Relaxed crystal structures

Ba3Bi2O6 (I4/mmm), relaxed in r2SCAN+rVV10:
{"group": "I4/mmm", "cell": {"a": 4.547, "c": 20.26}, "sites": [["Ba", "2a", 0, 0, 0], ["Ba", "4e", 0, 0, 0.1809], ["Bi", "4e", 0, 0, 0.4075], ["O", "4e", 0, 0, 0.3043], ["O", "8g", 0, 0.5, 0.0925]]}
